Relaxed point defects in HfV3C (Pnma)

Each is one defect in a periodic cell, named by the atoms that it adds and removes. Nearby atoms may have rearranged, and its site needn't be the most stable one. Unless it was free, the lattice is the bulk crystal's, which may come from another functional.

One interstitial H atom (C12HHf12V36), relaxed in r2SCAN with the lattice free:
61
Lattice="7.8315 0 -0.004 0 9.361 0 -0.0054 0 10.5228" pbc="T T T"
Hf 1.38 0.78 0.206
Hf 1.38 3.902 0.206
Hf 1.377 7.021 0.2
V 4.297 0.781 0.837
V 4.297 3.9 0.837
V 4.303 7.021 0.833
C 2.845 2.341 1.385
C 2.846 5.467 1.382
C 2.846 8.575 1.382
V 6.668 0.786 2.31
V 6.668 3.896 2.31
V 6.664 7.021 2.311
V 0.822 2.341 2.499
V 0.819 5.468 2.505
V 0.819 8.574 2.505
V 4.734 2.341 2.746
V 4.75 5.446 2.726
V 4.75 8.597 2.726
V 2.75 0.776 2.931
V 2.75 3.906 2.931
V 2.757 7.021 2.921
C 6.762 2.341 3.86
C 6.758 5.457 3.86
C 6.758 8.585 3.86
V 0.38 0.782 4.41
V 0.38 3.9 4.41
V 0.351 7.021 4.412
H 3.357 7.021 4.6
Hf 5.292 0.786 5.041
Hf 5.292 3.895 5.041
Hf 5.302 7.021 5.039
Hf 2.539 2.341 5.465
Hf 2.516 5.447 5.479
Hf 2.516 8.596 5.479
V 7.45 2.341 6.097
V 7.446 5.457 6.102
V 7.446 8.586 6.102
C 1.072 7.021 6.644
C 1.07 0.786 6.651
C 1.07 3.895 6.651
V 5.087 2.341 7.573
V 5.083 5.46 7.573
V 5.083 8.582 7.573
V 3.097 0.783 7.756
V 3.097 3.899 7.756
V 3.098 7.021 7.764
V 7.013 0.782 8.01
V 7.013 3.899 8.01
V 7.013 7.021 8.006
V 1.171 2.341 8.198
V 1.167 5.461 8.195
V 1.167 8.581 8.195
C 4.983 0.781 9.12
C 4.983 3.901 9.12
C 4.985 7.021 9.119
V 3.529 2.341 9.668
V 3.532 5.461 9.667
V 3.532 8.582 9.667
Hf 6.447 2.341 10.302
Hf 6.45 5.46 10.3
Hf 6.45 8.582 10.3
